Relaxed crystal structures

CaHfN2 (R-3m), relaxed in r2SCAN+rVV10:
{"group": "R-3m", "cell": {"a": 3.271, "c": 16.7}, "sites": [["Ca", "3a", 0, 0, 0], ["Hf", "3b", 0, 0, 0.5], ["N", "6c", 0, 0, 0.2378]]}

ZnZrN2 (I41/amd), relaxed in r2SCAN+rVV10:
{"group": "I4_1/amd", "origin": 1, "cell": {"a": 4.383, "c": 9.557}, "sites": [["Zr", "4a", 0, 0, 0], ["Zn", "4b", 0, 0, 0.5], ["N", "8e", 0, 0, 0.2326]]}
